Relaxed structures: P-4m2 CdZnTe2(100) [zincblende (110)] on Fd-3m Si(110)

3 cells of CdZnTe2(100) on 4 of Si(110), with [011] along [1-10]; the film is strained by +0.1% and −1.7% in the plane and +1.0% along its normal. The learned potential PET-MAD placed the film on the substrate, for up to three pairs of terminations. DFT then relaxed up to 6 Å on each side of the interface, with the rest of the substrate held and the rest of the film rigid, and the same atoms of each slab alone.

The strained slab of P-4m2 CdZnTe2(100) [zincblende (110)] alone (15 Cd, 30 Te and 15 Zn atoms), relaxed in r2SCAN+rVV10:
60
Lattice="7.6806 0 0 0 10.862 0 0 0 33.6" pbc="T T F"
Te 4.373 2.135 6.533
Te 6.934 5.753 6.534
Te 1.811 9.376 6.532
Zn 6.554 3.304 7.353
Zn 1.433 6.927 7.354
Zn 3.992 10.548 7.355
Cd 3.112 3.017 8.881
Cd 5.673 6.637 8.881
Cd 0.553 10.259 8.88
Te 0.423 2.205 9.116
Te 2.984 5.825 9.116
Te 5.545 9.445 9.117
Te 4.428 2.086 11.225
Te 6.989 5.707 11.226
Te 1.868 9.328 11.225
Zn 6.894 3.06 11.311
Zn 1.773 6.681 11.312
Zn 4.334 10.301 11.311
Te 0.406 2.213 13.498
Cd 3.081 3.035 13.5
Te 2.966 5.834 13.498
Cd 5.641 6.655 13.5
Te 5.526 9.454 13.498
Cd 0.521 10.276 13.5
Te 4.461 2.066 15.736
Zn 6.923 3.042 15.736
Te 7.021 5.686 15.736
Zn 1.803 6.663 15.736
Te 1.9 9.307 15.736
Zn 4.363 10.283 15.736
Te 0.406 2.213 17.973
Cd 3.081 3.035 17.975
Te 2.966 5.834 17.973
Cd 5.641 6.655 17.975
Te 5.526 9.454 17.973
Cd 0.521 10.276 17.975
Te 4.461 2.066 20.211
Zn 6.923 3.042 20.211
Te 7.021 5.686 20.211
Zn 1.803 6.663 20.211
Te 1.9 9.307 20.211
Zn 4.363 10.283 20.211
Te 0.406 2.213 22.448
Cd 3.081 3.035 22.45
Te 2.966 5.834 22.448
Cd 5.641 6.655 22.45
Te 5.526 9.454 22.448
Cd 0.521 10.276 22.45
Te 4.481 2.054 24.666
Zn 6.962 3.017 24.735
Te 7.042 5.675 24.666
Zn 1.841 6.638 24.735
Te 1.921 9.295 24.666
Zn 4.401 10.259 24.735
Cd 2.704 3.311 26.348
Cd 5.264 6.932 26.348
Cd 0.144 10.552 26.348
Te 0.245 2.336 27.068
Te 2.805 5.956 27.068
Te 5.366 9.577 27.068

The interface (15 Cd, 8 H, 96 Si, 30 Te and 15 Zn atoms), relaxed in r2SCAN+rVV10:
164
Lattice="7.6806 0 0 0 10.862 0 0 0 60.48" pbc="T T F"
H 0.008 2.223 7.768
H 3.848 2.223 7.768
H 1.932 4.58 7.768
H 5.772 4.58 7.768
H 0.008 7.654 7.768
H 3.848 7.654 7.768
H 1.932 10.011 7.768
H 5.772 10.011 7.768
Si 1.927 0.02 8.984
Si 5.768 0.02 8.984
Si 0.008 1.355 8.985
Si 3.849 1.355 8.985
Si 1.927 5.451 8.984
Si 5.768 5.451 8.984
Si 0.008 6.786 8.985
Si 3.849 6.786 8.985
Si 0.006 2.723 10.884
Si 3.846 2.723 10.884
Si 1.927 4.077 10.883
Si 5.767 4.077 10.883
Si 0.006 8.154 10.884
Si 3.846 8.154 10.884
Si 1.927 9.508 10.883
Si 5.767 9.508 10.883
Si 1.922 0.004 12.798
Si 5.763 0.004 12.798
Si 0.004 1.359 12.797
Si 3.844 1.359 12.797
Si 1.922 5.435 12.798
Si 5.763 5.435 12.798
Si 0.004 6.79 12.797
Si 3.844 6.79 12.797
Si 0 2.716 14.711
Si 3.84 2.716 14.711
Si 1.92 4.073 14.711
Si 5.76 4.073 14.711
Si 0 8.146 14.711
Si 3.84 8.146 14.711
Si 1.92 9.504 14.711
Si 5.76 9.504 14.711
Si 1.92 0 16.631
Si 5.76 0 16.631
Si 0 1.358 16.631
Si 3.84 1.358 16.631
Si 1.92 5.431 16.631
Si 5.76 5.431 16.631
Si 0 6.789 16.631
Si 3.84 6.789 16.631
Si 0 2.716 18.552
Si 3.84 2.716 18.552
Si 1.92 4.073 18.552
Si 5.76 4.073 18.552
Si 0 8.146 18.552
Si 3.84 8.146 18.552
Si 1.92 9.504 18.552
Si 5.76 9.504 18.552
Si 1.92 0 20.472
Si 5.76 0 20.472
Si 0 1.358 20.472
Si 3.84 1.358 20.472
Si 1.92 5.431 20.472
Si 5.76 5.431 20.472
Si 0 6.789 20.472
Si 3.84 6.789 20.472
Si 0 2.716 22.392
Si 3.84 2.716 22.392
Si 1.92 4.073 22.392
Si 5.76 4.073 22.392
Si 0 8.146 22.392
Si 3.84 8.146 22.392
Si 1.92 9.504 22.392
Si 5.76 9.504 22.392
Si 1.92 0 24.312
Si 5.76 0 24.312
Si 0 1.358 24.312
Si 3.84 1.358 24.312
Si 1.92 5.431 24.312
Si 5.76 5.431 24.312
Si 0 6.789 24.312
Si 3.84 6.789 24.312
Si 0.003 2.768 26.182
Si 3.869 2.774 26.213
Si 3.834 8.093 26.245
Si 1.906 9.433 26.198
Si 5.741 9.456 26.206
Si 1.931 4.109 26.251
Si 5.784 4.144 26.298
Si 7.655 8.088 26.291
Si 1.914 0.062 27.985
Si 3.854 1.326 28.045
Si 7.639 1.343 27.997
Si 5.776 10.814 28.086
Si 1.92 5.393 28.235
Si 3.833 6.791 28.215
Si 5.739 5.425 28.348
Si 0.039 6.795 28.323
Si 2.159 9.719 29.945
Si 7.588 2.487 29.994
Si 3.578 2.554 30.019
Si 4.001 8.276 30.025
Si 5.62 3.764 30.112
Si 1.733 3.963 30.097
Si 0.158 8.436 30.099
Si 5.875 9.685 30.143
Cd 6.664 0.754 31.665
Te 3.009 0.641 31.805
Cd 0.935 4.803 32.322
Cd 3.435 7.496 32.306
Te 0.553 7.585 32.529
Te 5.895 3.97 32.671
Te 7.147 0.334 34.437
Zn 1.909 1.281 34.419
Te 2.175 3.893 34.637
Zn 4.581 4.965 34.703
Zn 7.045 8.605 34.668
Te 4.616 7.583 34.767
Te 3.112 0.486 36.725
Cd 5.819 1.223 36.769
Cd 0.709 4.85 36.802
Te 0.553 7.651 36.824
Te 5.74 4.017 36.87
Cd 3.159 8.588 36.927
Te 7.194 0.285 39.044
Zn 1.976 1.262 39.044
Te 2.073 3.906 39.044
Zn 4.536 4.883 39.044
Te 4.633 7.527 39.044
Zn 7.096 8.503 39.044
Te 3.139 0.433 41.281
Cd 5.814 1.255 41.282
Te 5.699 4.053 41.281
Cd 0.694 4.875 41.282
Te 0.579 7.674 41.281
Cd 3.254 8.496 41.282
Te 7.194 0.285 43.519
Zn 1.976 1.262 43.519
Te 2.073 3.906 43.519
Zn 4.536 4.883 43.519
Te 4.633 7.527 43.519
Zn 7.096 8.503 43.519
Te 3.139 0.433 45.756
Cd 5.814 1.255 45.757
Te 5.699 4.053 45.756
Cd 0.694 4.875 45.757
Te 0.579 7.674 45.756
Cd 3.254 8.496 45.757
Te 7.194 0.285 47.994
Zn 1.976 1.262 47.994
Te 2.073 3.906 47.994
Zn 4.536 4.883 47.994
Te 4.633 7.527 47.994
Zn 7.096 8.503 47.994
Te 3.197 0.397 50.161
Te 5.757 4.018 50.161
Te 0.637 7.639 50.161
Cd 5.896 1.204 50.346
Cd 0.776 4.824 50.346
Cd 3.336 8.445 50.346
Zn 1.639 1.504 51.913
Zn 4.199 5.125 51.913
Zn 6.759 8.746 51.913
Te 7.132 0.338 52.717
Te 2.011 3.958 52.717
Te 4.571 7.579 52.717

The strained slab of P-4m2 CdZnTe2(100) [zincblende (110)] alone (15 Cd, 30 Te and 15 Zn atoms), relaxed in r2SCAN+rVV10:
60
Lattice="7.6806 0 0 0 10.862 0 0 0 33.6" pbc="T T F"
Te 2.96 0.535 6.535
Te 5.52 4.156 6.535
Te 0.4 7.777 6.536
Cd 5.416 1.514 7.27
Cd 0.295 5.133 7.271
Cd 2.855 8.754 7.269
Zn 1.986 1.224 8.859
Zn 4.546 4.843 8.859
Zn 7.107 8.465 8.86
Te 7.192 0.258 8.954
Te 2.071 3.878 8.956
Te 4.632 7.497 8.954
Te 3.125 0.41 11.14
Te 5.684 4.032 11.14
Te 0.567 7.653 11.14
Cd 5.804 1.231 11.193
Cd 0.683 4.851 11.194
Cd 3.246 8.472 11.193
Te 7.2 0.245 13.392
Zn 1.982 1.221 13.392
Te 2.08 3.866 13.392
Zn 4.543 4.842 13.392
Te 4.64 7.486 13.392
Zn 7.103 8.463 13.392
Te 3.146 0.392 15.629
Cd 5.821 1.214 15.631
Te 5.706 4.013 15.629
Cd 0.7 4.835 15.631
Te 0.586 7.633 15.629
Cd 3.261 8.455 15.631
Te 7.2 0.245 17.867
Zn 1.982 1.221 17.867
Te 2.08 3.866 17.867
Zn 4.543 4.842 17.867
Te 4.64 7.486 17.867
Zn 7.103 8.463 17.867
Te 3.146 0.392 20.104
Cd 5.821 1.214 20.106
Te 5.706 4.013 20.104
Cd 0.7 4.835 20.106
Te 0.586 7.633 20.104
Cd 3.261 8.455 20.106
Te 7.2 0.245 22.342
Zn 1.982 1.221 22.342
Te 2.08 3.866 22.342
Zn 4.543 4.842 22.342
Te 4.64 7.486 22.342
Zn 7.103 8.463 22.342
Te 3.204 0.357 24.509
Te 5.764 3.978 24.509
Te 0.644 7.598 24.509
Cd 5.903 1.163 24.694
Cd 0.783 4.784 24.694
Cd 3.343 8.404 24.694
Zn 1.646 1.464 26.261
Zn 4.206 5.084 26.261
Zn 6.766 8.705 26.261
Te 7.138 0.297 27.065
Te 2.018 3.918 27.065
Te 4.578 7.538 27.065
